Relaxed surfaces of LiNi3Sn2 (Pnnm)

Miller indices refer to the conventional cell with roughly a = 5.2 Å, b = 7.4 Å, c = 4.3 Å. A slab's termination, or an adsorbate's site, needn't be the most stable one. Unless it was free, the lattice is the bulk crystal's, which may come from another functional.

A (001) slab (4 Li, 12 Ni and 8 Sn atoms), relaxed in RPBE:
24
Lattice="5.4066 0 0 0 7.6219 0 0 0 20.8609" pbc="T T F"
Li 2.703 3.811 6.853
Sn 3.762 1.228 6.964
Sn 1.644 6.394 6.964
Ni 0.987 1.283 7.224
Ni 4.419 6.339 7.224
Ni 0 3.811 7.532
Ni 4.102 2.444 9.25
Ni 1.305 5.178 9.25
Li 0 0 9.255
Ni 2.703 0 9.394
Sn 1.439 2.567 9.361
Sn 3.967 5.055 9.361
Sn 4.143 1.244 11.5
Ni 0 3.811 11.467
Sn 1.264 6.378 11.5
Ni 1.398 1.367 11.611
Li 2.703 3.811 11.606
Ni 4.008 6.255 11.611
Ni 2.703 0 13.329
Ni 3.691 2.528 13.637
Ni 1.716 5.094 13.637
Sn 1.059 2.583 13.897
Sn 4.348 5.039 13.897
Li 0 0 14.008

A (001) slab with O added as an adsorbate (4 Li, 12 Ni, 1 O and 8 Sn atoms), relaxed in RPBE with the first 12 atoms held:
25
Lattice="5.4066 0 0 0 7.6219 0 0 0 20.8609" pbc="T T F"
Li 2.703 3.811 5.603
Sn 3.762 1.228 5.714
Sn 1.644 6.394 5.714
Ni 0.987 1.283 5.974
Ni 4.419 6.339 5.974
Ni 0 3.811 6.282
Li 0 0 8.005
Ni 4.102 2.444 8
Ni 1.305 5.178 8
Ni 2.703 0 8.144
Sn 1.439 2.567 8.111
Sn 3.967 5.055 8.111
Sn 4.134 1.236 10.221
Ni 5.405 3.753 10.224
Ni 3.99 6.26 10.343
Sn 1.247 6.379 10.278
Ni 1.398 1.334 10.354
Li 2.742 3.814 10.378
Ni 2.795 7.59 12.217
Ni 1.753 5.211 12.441
Ni 3.966 2.324 12.538
Sn 1.224 2.691 12.558
Sn 4.406 4.973 12.592
Li 0.022 0.05 13.37
O 3.737 0.795 13.551

A (001) slab with O added as an adsorbate (4 Li, 12 Ni, 1 O and 8 Sn atoms), relaxed in RPBE with the first 12 atoms held:
25
Lattice="5.4066 0 0 0 7.6219 0 0 0 20.8609" pbc="T T F"
Li 2.703 3.811 5.603
Sn 3.762 1.228 5.714
Sn 1.644 6.394 5.714
Ni 0.987 1.283 5.974
Ni 4.419 6.339 5.974
Ni 0 3.811 6.282
Li 0 0 8.005
Ni 4.102 2.444 8
Ni 1.305 5.178 8
Ni 2.703 0 8.144
Sn 1.439 2.567 8.111
Sn 3.967 5.055 8.111
Ni 0.007 3.84 10.155
Sn 4.173 1.255 10.297
Ni 4.054 6.262 10.33
Sn 1.3 6.389 10.281
Ni 1.439 1.384 10.365
Li 2.722 3.8 10.375
Ni 2.821 7.541 12.137
Ni 1.696 5.002 12.388
Ni 3.417 2.479 12.521
Sn 0.701 2.636 12.602
Sn 4.289 5.175 12.692
O 2.175 1.102 13.442
Li 0.853 7.383 13.691

A (001) slab with O added as an adsorbate (4 Li, 12 Ni, 1 O and 8 Sn atoms), relaxed in RPBE with the first 12 atoms held:
25
Lattice="5.4066 0 0 0 7.6219 0 0 0 20.8609" pbc="T T F"
Li 2.703 3.811 5.603
Sn 3.762 1.228 5.714
Sn 1.644 6.394 5.714
Ni 0.987 1.283 5.974
Ni 4.419 6.339 5.974
Ni 0 3.811 6.282
Li 0 0 8.005
Ni 4.102 2.444 8
Ni 1.305 5.178 8
Ni 2.703 0 8.144
Sn 1.439 2.567 8.111
Sn 3.967 5.055 8.111
Sn 1.391 6.474 10.138
Ni 5.371 3.781 10.157
Sn 4.166 1.206 10.27
Li 2.678 3.83 10.391
Ni 4.233 6.187 10.439
Ni 1.48 1.468 10.481
Ni 2.65 7.394 12.1
Ni 1.011 5.351 12.345
Ni 3.338 2.085 12.554
Sn 0.912 2.864 12.578
Sn 3.759 5.091 12.793
Li 5.273 0.077 13.239
O 4.872 1.838 13.607

A (001) slab (4 Li, 12 Ni and 8 Sn atoms), relaxed in RPBE with the first 12 atoms held:
24
Lattice="5.4066 0 0 0 7.6219 0 0 0 20.8609" pbc="T T F"
Li 2.703 3.811 5.603
Sn 3.762 1.228 5.714
Sn 1.644 6.394 5.714
Ni 0.987 1.283 5.974
Ni 4.419 6.339 5.974
Ni 0 3.811 6.282
Li 0 0 8.005
Ni 4.102 2.444 8
Ni 1.305 5.178 8
Ni 2.703 0 8.144
Sn 1.439 2.567 8.111
Sn 3.967 5.055 8.111
Sn 4.049 1.16 10.206
Ni 0.026 3.765 10.189
Ni 1.265 1.328 10.311
Li 2.753 3.764 10.32
Sn 1.253 6.334 10.283
Ni 3.974 6.158 10.493
Ni 2.641 0.109 12.086
Ni 3.958 2.57 12.322
Ni 2.104 5.107 12.361
Sn 1.354 2.547 12.636
Li 5.326 0.122 12.731
Sn 4.747 4.984 12.703

A (001) slab with CO added as an adsorbate (1 C, 4 Li, 12 Ni, 1 O and 8 Sn atoms), relaxed in RPBE with the first 12 atoms held:
26
Lattice="5.4066 0 0 0 7.6219 0 0 0 20.8609" pbc="T T F"
Li 2.703 3.811 5.603
Sn 3.762 1.228 5.714
Sn 1.644 6.394 5.714
Ni 0.987 1.283 5.974
Ni 4.419 6.339 5.974
Ni 0 3.811 6.282
Li 0 0 8.005
Ni 4.102 2.444 8
Ni 1.305 5.178 8
Ni 2.703 0 8.144
Sn 1.439 2.567 8.111
Sn 3.967 5.055 8.111
Ni 5.366 3.683 10.037
Sn 4.089 1.216 10.232
Ni 1.341 1.265 10.286
Li 2.711 3.788 10.352
Sn 1.364 6.323 10.351
Ni 4.079 6.199 10.525
Ni 0.1 4.848 12.163
Ni 2.772 0.415 12.354
Sn 1.151 2.579 12.498
Ni 3.927 2.678 12.559
Li 5.38 7.489 12.757
Sn 3.009 5.345 12.915
C 3.599 1.27 13.82
O 3.766 1.154 14.991

A (001) slab with CO added as an adsorbate (1 C, 4 Li, 12 Ni, 1 O and 8 Sn atoms), relaxed in RPBE with the first 12 atoms held:
26
Lattice="5.4066 0 0 0 7.6219 0 0 0 20.8609" pbc="T T F"
Li 2.703 3.811 5.603
Sn 3.762 1.228 5.714
Sn 1.644 6.394 5.714
Ni 0.987 1.283 5.974
Ni 4.419 6.339 5.974
Ni 0 3.811 6.282
Li 0 0 8.005
Ni 4.102 2.444 8
Ni 1.305 5.178 8
Ni 2.703 0 8.144
Sn 1.439 2.567 8.111
Sn 3.967 5.055 8.111
Ni 5.399 3.831 10.133
Sn 1.383 6.408 10.231
Sn 4.098 1.241 10.26
Ni 1.367 1.37 10.383
Li 2.684 3.795 10.404
Ni 4.149 6.238 10.366
Ni 2.83 7.508 12.252
Ni 1.494 5.157 12.406
Sn 0.813 2.709 12.528
Ni 3.516 2.292 12.608
Sn 4.105 5.007 12.703
Li 0.098 7.545 12.784
C 3.159 0.792 13.83
O 3.216 0.751 15.013

A (001) slab with CO added as an adsorbate (1 C, 4 Li, 12 Ni, 1 O and 8 Sn atoms), relaxed in RPBE with the first 12 atoms held:
26
Lattice="5.4066 0 0 0 7.6219 0 0 0 20.8609" pbc="T T F"
Li 2.703 3.811 5.603
Sn 3.762 1.228 5.714
Sn 1.644 6.394 5.714
Ni 0.987 1.283 5.974
Ni 4.419 6.339 5.974
Ni 0 3.811 6.282
Li 0 0 8.005
Ni 4.102 2.444 8
Ni 1.305 5.178 8
Ni 2.703 0 8.144
Sn 1.439 2.567 8.111
Sn 3.967 5.055 8.111
Ni 0 3.811 10.131
Ni 1.384 1.334 10.35
Sn 4.115 1.253 10.275
Ni 4.022 6.288 10.35
Sn 1.292 6.369 10.275
Li 2.703 3.811 10.35
Ni 2.703 0 12.28
Ni 3.63 2.536 12.42
Ni 1.777 5.086 12.42
Sn 0.997 2.628 12.562
Sn 4.41 4.994 12.562
Li 0 0 12.791
C 2.703 0 14.04
O 2.703 0 15.207

A (001) slab with O added as an adsorbate (4 Li, 12 Ni, 1 O and 8 Sn atoms), relaxed in RPBE with the first 12 atoms held:
25
Lattice="5.4066 0 0 0 7.6219 0 0 0 20.8609" pbc="T T F"
Li 2.703 3.811 5.603
Sn 3.762 1.228 5.714
Sn 1.644 6.394 5.714
Ni 0.987 1.283 5.974
Ni 4.419 6.339 5.974
Ni 0 3.811 6.282
Li 0 0 8.005
Ni 4.102 2.444 8
Ni 1.305 5.178 8
Ni 2.703 0 8.144
Sn 1.439 2.567 8.111
Sn 3.967 5.055 8.111
Ni 5.372 3.775 9.992
Sn 4.061 1.234 10.213
Li 2.678 3.782 10.294
Sn 1.488 6.492 10.313
Ni 4.245 6.223 10.391
Ni 1.283 1.479 10.598
Ni 0.914 4.646 12.035
Ni 2.918 0.204 12.24
Ni 4.704 2.683 12.226
Sn 3.647 5.003 12.643
Sn 1.831 2.417 13.026
Li 0.051 7.526 13.061
O 3.813 6.816 13.588

A (001) slab with O added as an adsorbate (4 Li, 12 Ni, 1 O and 8 Sn atoms), relaxed in RPBE with the first 12 atoms held:
25
Lattice="5.4066 0 0 0 7.6219 0 0 0 20.8609" pbc="T T F"
Li 2.703 3.811 5.603
Sn 3.762 1.228 5.714
Sn 1.644 6.394 5.714
Ni 0.987 1.283 5.974
Ni 4.419 6.339 5.974
Ni 0 3.811 6.282
Li 0 0 8.005
Ni 4.102 2.444 8
Ni 1.305 5.178 8
Ni 2.703 0 8.144
Sn 1.439 2.567 8.111
Sn 3.967 5.055 8.111
Ni 0.043 3.893 10.115
Sn 4.027 1.249 10.229
Li 2.735 3.797 10.326
Ni 4.157 6.289 10.287
Sn 1.374 6.431 10.295
Ni 1.298 1.477 10.571
Ni 4.936 2.637 12.228
Ni 2.817 7.457 12.181
Ni 1.319 4.767 12.298
Sn 4.049 5.065 12.605
Li 5.379 0.086 12.982
Sn 2.083 2.363 12.988
O 3.926 1.246 13.269

A (001) slab (4 Li, 12 Ni and 8 Sn atoms), relaxed in RPBE with the first 12 atoms held:
24
Lattice="5.4066 0 0 0 7.6219 0 0 0 20.8609" pbc="T T F"
Li 2.703 3.811 5.603
Sn 3.762 1.228 5.714
Sn 1.644 6.394 5.714
Ni 0.987 1.283 5.974
Ni 4.419 6.339 5.974
Ni 0 3.811 6.282
Li 0 0 8.005
Ni 4.102 2.444 8
Ni 1.305 5.178 8
Ni 2.703 0 8.144
Sn 1.439 2.567 8.111
Sn 3.967 5.055 8.111
Ni 5.402 3.804 10.01
Sn 3.974 1.2 10.247
Li 2.7 3.809 10.342
Sn 1.443 6.422 10.253
Ni 1.187 1.431 10.458
Ni 4.226 6.184 10.471
Ni 2.707 0.017 12.163
Ni 4.559 2.85 12.166
Ni 0.794 4.777 12.155
Li 0.002 7.61 12.664
Sn 1.837 2.43 12.817
Sn 3.517 5.209 12.828
